Relaxed structures from a DFT study of these cases:
- the reaction N-H* + Hf(NMe2)4 → N-Hf(NMe2)3* + HNMe2 (Hf(NMe2)4 = tetrakis(dimethylamido)hafnium) at a full inhibitor layer of hexafluoroacetylacetone (enol) (bound by Hhfac + NH2* → C5HO2F6* + NH3; 1.7 per nm²), less one molecule per cell, on amorphous Si3N4 with 4.3 NH2 and 4.3 NH per nm²
- tetrakis(dimethylamido)hafnium adsorbed on a full inhibitor layer of hexafluoroacetylacetone (enol) (bound by Hhfac + NH2* → C5HO2F6* + NH3; 1.7 per nm²), less one molecule per cell, on amorphous Si3N4 with 4.3 NH2 and 4.3 NH per nm²
- the reaction [C5HF6O2]* + Hf(NMe2)4 → NMe2* + [C5HF6O2]Hf(NMe2)3 (Hf(NMe2)4 = tetrakis(dimethylamido)hafnium) at a full inhibitor layer of hexafluoroacetylacetone (enol) (bound by Hhfac + NH2* → C5HO2F6* + NH3; 1.7 per nm²), less one molecule per cell, on amorphous Si3N4 with 4.3 NH2 and 4.3 NH per nm²
- tetrakis(dimethylamido)hafnium adsorbed on a full inhibitor layer of hexafluoroacetylacetone (enol) (bound by Hhfac + NH2* → C5HO2F6* + NH3; 1.7 per nm²) on amorphous Si3N4 with 4.3 NH2 and 4.3 NH per nm²
- the reaction N-H* + Hf(NMe2)4 → N-Hf(NMe2)3* + HNMe2 (Hf(NMe2)4 = tetrakis(dimethylamido)hafnium) at a full inhibitor layer of hexafluoroacetylacetone (enol) (bound by Hhfac + NH2* → C5HO2F6* + NH3; 1.7 per nm²) on amorphous Si3N4 with 4.3 NH2 and 4.3 NH per nm²
- the reaction [C5HF6O2]* + Hf(NMe2)4 → NMe2* + [C5HF6O2]Hf(NMe2)3 (Hf(NMe2)4 = tetrakis(dimethylamido)hafnium) at a full inhibitor layer of hexafluoroacetylacetone (enol) (bound by Hhfac + NH2* → C5HO2F6* + NH3; 1.7 per nm²) on amorphous Si3N4 with 4.3 NH2 and 4.3 NH per nm²

They can include metastable forms and reference structures, such as a clean host or a free molecule. Learned potentials proposed many of the starting structures, and made any amorphous part.

A slab (C11F6H44HfN48O2Si31), relaxed in r2SCAN+rVV10 with the first 39 atoms held:
143
Lattice="10.7284 0 0 0.5929 10.8538 0 0 0 27.5" pbc="T T F"
H 2.188 4.547 6
H 5.754 2.33 6.18
H 10.494 4.261 6.169
H 3.997 7.335 6.398
H 6.981 8.052 6.417
H 3.483 2.948 6.589
H 6.258 10.457 6.727
H 5.228 4.859 6.786
Si 1.007 4.577 6.898
H 1.956 8.568 7.009
H 10.335 1.802 7.178
N 3.734 6.919 7.282
Si 5.192 1.868 7.478
N 3.711 2.662 7.536
N 8.811 6.255 7.483
H 2.967 10.382 7.474
N 5.474 0.144 7.553
H 8.732 0.884 7.605
H 11.187 8.916 7.608
N 0.959 6.191 7.706
Si 7.428 7.49 7.714
N 8.138 0.096 7.828
Si 4.791 5.75 7.882
Si 2.231 7.385 7.867
N 10.335 8.554 8.019
N 1.193 3.546 8.275
Si 10.277 6.88 8.401
N 3.258 10.443 8.433
Si 10.619 2.415 8.501
N 6.178 6.616 8.522
Si 6.697 0.455 8.707
N 6.376 2.136 8.839
Si 2.889 3.427 8.774
Si 9.291 9.658 8.783
Si 8.696 4.95 8.914
N 7.897 8.588 8.904
N 9.094 3.269 8.985
N 3.942 4.813 9.137
N 2.371 7.853 9.543
Si 2.258 0.8 9.608
N 0.538 1.138 9.558
Si 3.471 9.263 9.639
Si 7.494 3.03 9.848
N 9.785 5.983 9.788
N 7.278 4.748 9.903
N 3.079 2.263 9.996
N 4.975 8.648 9.981
Si 6.626 8.932 10.009
Si 6.41 6.204 10.22
N 7.105 10.534 10.34
N 9.651 10.519 10.3
Si 3.92 5.077 10.826
N 3.39 10.569 10.813
Si 10.529 0.252 10.886
Si 2 7.064 11.113
N 4.995 6.274 11.224
N 6.929 7.646 11.153
N 2.302 5.331 11.284
Si 10.032 5.757 11.446
N 7.782 2.452 11.47
Si 8.437 10.295 11.49
Si 3.65 2.441 11.624
N 4.633 3.781 11.619
Si 4.792 7.949 11.614
N 0.96 9.666 11.614
N 10.503 4.112 11.772
N 0.415 7.03 11.769
N 3.085 8.012 12.137
N 4.722 1.25 12.235
N 10.469 1.347 12.259
Si 9.427 2.777 12.266
N 8.975 8.817 12.302
Si 4.326 10.712 12.275
Si 1.418 4.241 12.366
Si 10.641 8.546 12.415
H 5.086 4.009 12.499
N 8.742 6.047 12.529
Si 6.438 1.74 12.555
N 2.187 2.683 12.554
Si 7.887 7.505 12.592
N 5.215 9.298 12.679
Si 2.138 9.337 12.841
H 6.179 9.595 12.813
N 7.28 0.276 12.865
Si 1.266 1.372 13.17
H 8.49 5.298 13.166
N 2.898 10.825 13.328
H 8.143 10.805 13.782
N 6.23 2.795 13.867
N 9.076 3.228 13.903
H 6.113 8.052 13.913
N 0.86 8.78 13.875
N 1.323 4.811 13.996
N 6.994 7.545 14.026
H 1.135 5.798 14.116
H 6.986 3.368 14.213
H 9.887 3.684 14.319
H 8.781 2.481 14.52
H 5.448 2.681 14.498
H 2.097 4.538 14.589
H 3.864 6.094 14.588
H 0.961 8.11 14.624
O 0.746 1.679 14.748
H 5.359 5.198 14.869
O 3.504 2.288 15.317
C 4.513 5.678 15.377
F 9.444 0.228 15.453
H 5.884 9.845 15.558
H 10.132 5.656 15.731
C 0.893 1.08 15.895
H 3.961 4.883 15.897
H 9.567 7.319 15.969
Hf 6.911 7.21 16.054
H 6.539 0.08 16.191
H 3.18 7.834 16.236
N 4.966 6.705 16.297
C 10.341 0.422 16.422
C 3.161 1.872 16.407
C 9.594 6.315 16.427
C 6.443 10.118 16.462
C 1.97 1.12 16.715
H 8.706 3.778 16.655
N 8.247 5.84 16.701
C 3.865 7.361 16.96
N 7.144 8.975 17.015
F 11.189 10.1 17.009
H 5.72 10.527 17.182
F 9.762 1.217 17.348
F 5.297 2.485 17.272
C 8.227 4.529 17.302
H 10.194 6.405 17.345
H 7.2 4.213 17.485
C 4.027 2.285 17.628
H 3.27 6.65 17.553
H 4.232 8.139 17.632
H 1.883 0.659 17.689
H 8.625 10.114 18.008
F 3.549 3.443 18.124
C 7.896 9.316 18.203
H 8.764 4.515 18.261
F 4.005 1.383 18.624
H 8.438 8.444 18.574
H 7.236 9.672 19.008

A slab (C5F6H27N45O2Si31), relaxed in r2SCAN+rVV10 with the first 39 atoms held:
116
Lattice="10.7284 0 0 0.5929 10.8538 0 0 0 25" pbc="T T F"
H 2.188 4.547 6
H 5.754 2.33 6.18
H 10.494 4.261 6.169
H 3.997 7.335 6.398
H 6.981 8.052 6.418
H 3.483 2.948 6.589
H 6.258 10.457 6.727
H 5.228 4.859 6.786
Si 1.007 4.577 6.898
H 1.956 8.568 7.009
H 10.335 1.802 7.179
N 3.734 6.919 7.282
Si 5.192 1.868 7.478
N 3.711 2.662 7.536
N 8.811 6.255 7.483
H 2.967 10.382 7.474
N 5.474 0.144 7.553
H 8.732 0.884 7.606
H 11.187 8.916 7.608
N 0.959 6.191 7.706
Si 7.428 7.49 7.714
N 8.138 0.096 7.828
Si 4.791 5.75 7.882
Si 2.231 7.385 7.867
N 10.335 8.554 8.019
N 1.193 3.546 8.275
Si 10.277 6.88 8.401
N 3.258 10.443 8.433
Si 10.619 2.415 8.501
N 6.178 6.616 8.522
Si 6.697 0.455 8.707
N 6.376 2.136 8.839
Si 2.889 3.427 8.774
Si 9.291 9.658 8.783
Si 8.696 4.95 8.914
N 7.897 8.588 8.904
N 9.094 3.269 8.985
N 3.942 4.813 9.137
N 2.371 7.853 9.543
Si 2.258 0.797 9.609
N 0.536 1.137 9.558
Si 3.474 9.26 9.638
Si 7.495 3.031 9.848
N 9.789 5.981 9.788
N 7.278 4.749 9.902
N 3.073 2.263 9.998
N 4.976 8.644 9.988
Si 6.624 8.934 10.008
Si 6.406 6.203 10.219
N 7.104 10.534 10.34
N 9.649 10.517 10.303
Si 3.919 5.079 10.826
N 3.396 10.565 10.811
Si 10.526 0.255 10.888
Si 2.002 7.068 11.114
N 4.994 6.275 11.222
N 6.93 7.646 11.153
N 2.302 5.336 11.285
Si 10.042 5.757 11.445
N 7.786 2.459 11.468
Si 8.433 10.298 11.491
Si 3.653 2.441 11.623
N 4.635 3.781 11.613
Si 4.794 7.946 11.629
N 0.96 9.671 11.612
N 10.515 4.115 11.779
N 0.414 7.038 11.768
N 3.085 8.016 12.136
N 4.729 1.248 12.223
N 10.473 1.353 12.26
Si 9.431 2.785 12.27
N 8.967 8.817 12.311
Si 4.343 10.704 12.266
Si 1.429 4.251 12.381
Si 10.64 8.553 12.418
Si 6.44 1.746 12.549
H 5.083 4.005 12.498
N 8.749 6.044 12.528
N 2.202 2.692 12.571
Si 7.889 7.496 12.572
N 5.223 9.289 12.69
Si 2.141 9.342 12.837
N 7.281 0.281 12.863
H 6.183 9.574 12.867
H 8.469 5.268 13.118
Si 1.268 1.382 13.173
N 2.906 10.83 13.316
H 8.171 10.838 13.78
N 6.214 2.808 13.851
N 9.067 3.25 13.898
N 0.859 8.795 13.873
N 1.342 4.828 14.004
N 6.974 7.427 14.009
H 1.139 5.809 14.139
H 6.953 3.402 14.191
H 9.881 3.682 14.332
H 6.233 8.061 14.262
H 8.731 2.522 14.517
H 5.474 2.615 14.513
H 2.091 4.535 14.617
H 0.952 8.141 14.636
O 0.771 1.715 14.749
H 7.395 6.999 14.818
O 3.649 1.857 15.404
F 9.347 0.253 15.529
F 6.067 10.784 15.5
C 0.849 0.981 15.839
C 3.298 0.82 15.924
F 4.507 9.351 15.963
C 4.96 10.589 16.218
C 1.967 0.498 16.409
C 10.208 0.731 16.443
F 9.69 1.894 16.893
H 2.465 10.662 17.237
F 5.296 10.633 17.523
F 10.834 10.73 17.469

A slab (C13F6H51HfN49O2Si31), relaxed in r2SCAN+rVV10 with the first 39 atoms held:
153
Lattice="10.7284 0 0 0.5929 10.8538 0 0 0 27.5" pbc="T T F"
H 2.188 4.547 6
H 5.754 2.33 6.18
H 10.494 4.261 6.169
H 3.997 7.335 6.398
H 6.981 8.052 6.417
H 3.483 2.948 6.589
H 6.258 10.457 6.727
H 5.228 4.859 6.786
Si 1.007 4.577 6.898
H 1.956 8.568 7.009
H 10.335 1.802 7.178
N 3.734 6.919 7.282
Si 5.192 1.868 7.478
N 3.711 2.662 7.536
N 8.811 6.255 7.483
H 2.967 10.382 7.474
N 5.474 0.144 7.553
H 8.732 0.884 7.605
H 11.187 8.916 7.608
N 0.959 6.191 7.706
Si 7.428 7.49 7.714
N 8.138 0.096 7.828
Si 4.791 5.75 7.882
Si 2.231 7.385 7.867
N 10.335 8.554 8.019
N 1.193 3.546 8.275
Si 10.277 6.88 8.401
N 3.258 10.443 8.433
Si 10.619 2.415 8.501
N 6.178 6.616 8.522
Si 6.697 0.455 8.707
N 6.376 2.136 8.839
Si 2.889 3.427 8.774
Si 9.291 9.658 8.783
Si 8.696 4.95 8.914
N 7.897 8.588 8.904
N 9.094 3.269 8.985
N 3.942 4.813 9.137
N 2.371 7.853 9.543
Si 2.253 0.796 9.612
N 0.532 1.138 9.567
Si 3.473 9.262 9.638
Si 7.493 3.032 9.845
N 9.794 5.973 9.785
N 7.275 4.747 9.895
N 3.069 2.263 9.999
N 4.974 8.64 9.989
Si 6.625 8.93 10.008
Si 6.411 6.203 10.219
N 7.103 10.532 10.343
N 9.65 10.512 10.31
Si 3.92 5.083 10.824
N 3.396 10.564 10.809
Si 10.527 0.258 10.906
Si 1.993 7.07 11.116
N 6.951 7.64 11.137
N 5.001 6.275 11.235
N 2.302 5.339 11.276
Si 10.037 5.749 11.441
N 7.777 2.456 11.467
Si 8.433 10.297 11.495
Si 3.647 2.443 11.623
N 4.64 3.779 11.601
Si 4.777 7.949 11.627
N 0.952 9.668 11.628
N 10.517 4.114 11.803
N 0.401 7.037 11.767
N 3.076 8.016 12.145
N 4.723 1.249 12.235
N 10.469 1.35 12.28
Si 9.431 2.778 12.28
N 8.956 8.821 12.337
Si 4.327 10.703 12.275
Si 1.437 4.257 12.389
Si 10.633 8.548 12.432
Si 6.435 1.746 12.535
H 5.09 4.007 12.483
N 8.709 6.013 12.487
N 2.221 2.706 12.591
Si 7.891 7.485 12.569
N 5.226 9.286 12.689
H 6.191 9.575 12.818
N 7.291 0.295 12.869
Si 2.132 9.352 12.858
Si 1.259 1.408 13.242
H 8.545 5.278 13.168
N 2.912 10.828 13.321
N 6.212 2.824 13.841
H 8.1 10.791 13.787
N 9.031 3.244 13.906
N 0.851 8.78 13.886
N 1.361 4.919 13.981
H 1.08 5.889 14.036
N 7.046 7.473 14.061
H 6.975 3.39 14.185
H 6.218 8.03 14.218
H 9.882 3.582 14.356
H 8.676 2.494 14.488
H 5.5 2.624 14.526
H 6.973 6.586 14.536
H 2.181 4.785 14.555
H 0.959 8.139 14.66
H 9.839 0.585 14.85
N 0.82 1.802 14.854
H 3.19 7.137 15.085
H 2.677 2.719 15.192
F 9.544 5.929 15.302
H 4.163 9.313 15.254
C 10.596 0.959 15.542
C 1.871 2.243 15.753
H 0.36 0.079 15.987
C 3.16 7.075 16.185
F 7.414 0.412 16.312
H 2.299 1.401 16.317
C 4.126 9.235 16.347
H 10.107 1.513 16.354
H 1.476 2.97 16.473
H 2.326 6.426 16.462
H 4.094 6.582 16.502
C 9.226 6.076 16.595
F 7.898 5.914 16.717
H 5.097 8.829 16.683
H 4.031 10.246 16.743
N 3.027 8.391 16.784
H 7.758 8.341 16.94
C 9.702 7.447 17.074
C 8.794 8.486 17.207
F 9.822 5.095 17.282
O 10.948 7.517 17.259
C 7.643 0.039 17.591
C 9.251 9.734 17.629
O 10.409 10.025 18.016
F 7.054 10.524 18.112
Hf 1.608 8.908 18.166
F 8.079 1.105 18.256
H 1.741 5.93 18.645
H 1.692 1.935 18.735
H 0.069 1.221 18.823
H 3.668 0.432 18.882
N 2.222 10.69 18.922
C 1.087 1.144 19.2
H 3.994 9.568 19.209
C 3.595 10.575 19.392
C 1.89 6.259 19.674
N 1.774 7.701 19.787
H 2.879 5.906 20.002
H 1.073 1.346 20.282
H 1.138 5.75 20.294
H 3.668 10.761 20.472
C 1.942 8.131 21.16
H 1.834 9.214 21.24
H 2.931 7.854 21.555
H 1.192 7.666 21.815

A slab (C2H32N46Si31), relaxed in r2SCAN+rVV10 with the first 39 atoms held:
111
Lattice="10.7284 0 0 0.5929 10.8538 0 0 0 27.5" pbc="T T F"
H 2.188 4.547 6
H 5.754 2.33 6.18
H 10.494 4.261 6.169
H 3.997 7.335 6.398
H 6.981 8.052 6.417
H 3.483 2.948 6.589
H 6.258 10.457 6.727
H 5.228 4.859 6.786
Si 1.007 4.577 6.898
H 1.956 8.568 7.009
H 10.335 1.802 7.178
N 3.734 6.919 7.282
Si 5.192 1.868 7.478
N 3.711 2.662 7.536
N 8.811 6.255 7.483
H 2.967 10.382 7.474
N 5.474 0.144 7.553
H 8.732 0.884 7.605
H 11.187 8.916 7.608
N 0.959 6.191 7.706
Si 7.428 7.49 7.714
N 8.138 0.096 7.828
Si 4.791 5.75 7.882
Si 2.231 7.385 7.867
N 10.335 8.554 8.019
N 1.193 3.546 8.275
Si 10.277 6.88 8.401
N 3.258 10.443 8.433
Si 10.619 2.415 8.501
N 6.178 6.616 8.522
Si 6.697 0.455 8.707
N 6.376 2.136 8.839
Si 2.889 3.427 8.774
Si 9.291 9.658 8.783
Si 8.696 4.95 8.914
N 7.897 8.588 8.904
N 9.094 3.269 8.985
N 3.942 4.813 9.137
N 2.371 7.853 9.543
Si 2.256 0.797 9.614
N 0.535 1.142 9.566
Si 3.475 9.262 9.639
Si 7.493 3.032 9.846
N 9.79 5.975 9.785
N 7.278 4.749 9.903
N 3.065 2.268 10.006
N 4.977 8.638 9.991
Si 6.626 8.93 10.011
Si 6.407 6.203 10.219
N 7.104 10.533 10.341
N 9.652 10.52 10.305
Si 3.921 5.078 10.824
N 3.403 10.565 10.81
Si 10.526 0.266 10.903
Si 2.004 7.067 11.112
N 6.946 7.637 11.145
N 4.997 6.274 11.228
N 2.307 5.334 11.289
Si 10.049 5.754 11.44
N 7.776 2.457 11.467
Si 8.436 10.298 11.489
Si 3.642 2.442 11.633
N 4.641 3.775 11.606
Si 4.78 7.946 11.631
N 0.961 9.678 11.617
N 0.412 7.044 11.747
N 10.521 4.113 11.785
N 3.079 8.016 12.14
N 4.721 1.248 12.24
N 10.463 1.355 12.279
Si 9.43 2.786 12.275
N 8.967 8.822 12.316
Si 4.331 10.699 12.281
Si 1.431 4.252 12.394
Si 10.643 8.553 12.407
Si 6.434 1.744 12.534
H 5.086 4.021 12.484
N 8.765 6.045 12.532
N 2.218 2.705 12.614
Si 7.898 7.491 12.565
N 5.228 9.282 12.692
Si 2.138 9.352 12.849
H 6.193 9.569 12.827
N 7.282 0.286 12.863
H 8.502 5.269 13.133
Si 1.249 1.399 13.256
N 2.914 10.825 13.323
H 8.129 10.811 13.78
N 6.226 2.79 13.863
N 9.028 3.289 13.888
N 0.852 8.776 13.869
N 1.299 4.922 13.985
H 0.949 5.872 13.998
N 6.979 7.418 14.004
H 6.917 3.462 14.158
H 6.228 8.046 14.239
H 9.884 3.614 14.34
H 8.633 2.572 14.482
H 5.43 2.695 14.47
H 2.133 4.879 14.556
H 0.953 8.106 14.616
H 9.771 0.586 14.788
H 7.41 7.01 14.819
N 0.778 1.761 14.866
H 2.603 2.706 15.266
C 10.49 0.956 15.519
C 1.821 2.16 15.793
H 0.193 0.079 16.021
H 2.285 1.293 16.288
H 9.959 1.55 16.276
H 1.409 2.816 16.569

A molecule (C11F6H19HfN3O2), relaxed in r2SCAN+rVV10:
42
C11F6H19HfN3O2
O -1.096 -1.486 0.017
C -2.347 -1.579 0.08
C -3.246 -0.518 0.159
C -2.756 0.784 0.173
O -1.55 1.142 0.121
C -3.738 1.959 0.259
F -3.482 2.692 1.351
F -5.016 1.563 0.317
F -3.599 2.753 -0.811
C -2.864 -3.022 0.066
F -4.2 -3.09 0.115
F -2.457 -3.647 -1.046
F -2.376 -3.694 1.118
H -4.306 -0.703 0.208
Hf 0.385 0.109 -0.016
C 2.498 2.04 -0.075
N 1.046 2.03 0.007
C 0.51 3.367 0.078
H 2.951 2.521 0.803
H 2.899 1.02 -0.13
H 2.85 2.576 -0.968
H -0.576 3.338 0.139
H 0.793 3.958 -0.805
H 0.893 3.904 0.958
C 1.945 0.037 2.672
N 1.309 -0.707 1.602
C 1.466 -2.135 1.806
H 1.811 1.11 2.532
H 3.024 -0.171 2.723
H 1.519 -0.231 3.649
H 0.968 -2.705 1.02
H 2.526 -2.427 1.816
H 1.03 -2.451 2.765
C 1.252 -2.014 -2.079
N 1.121 -0.602 -1.773
C 1.634 0.209 -2.86
H 0.711 -2.274 -3
H 2.304 -2.299 -2.226
H 0.846 -2.633 -1.277
H 1.516 1.271 -2.642
H 2.701 0.012 -3.043
H 1.102 -0.004 -3.799
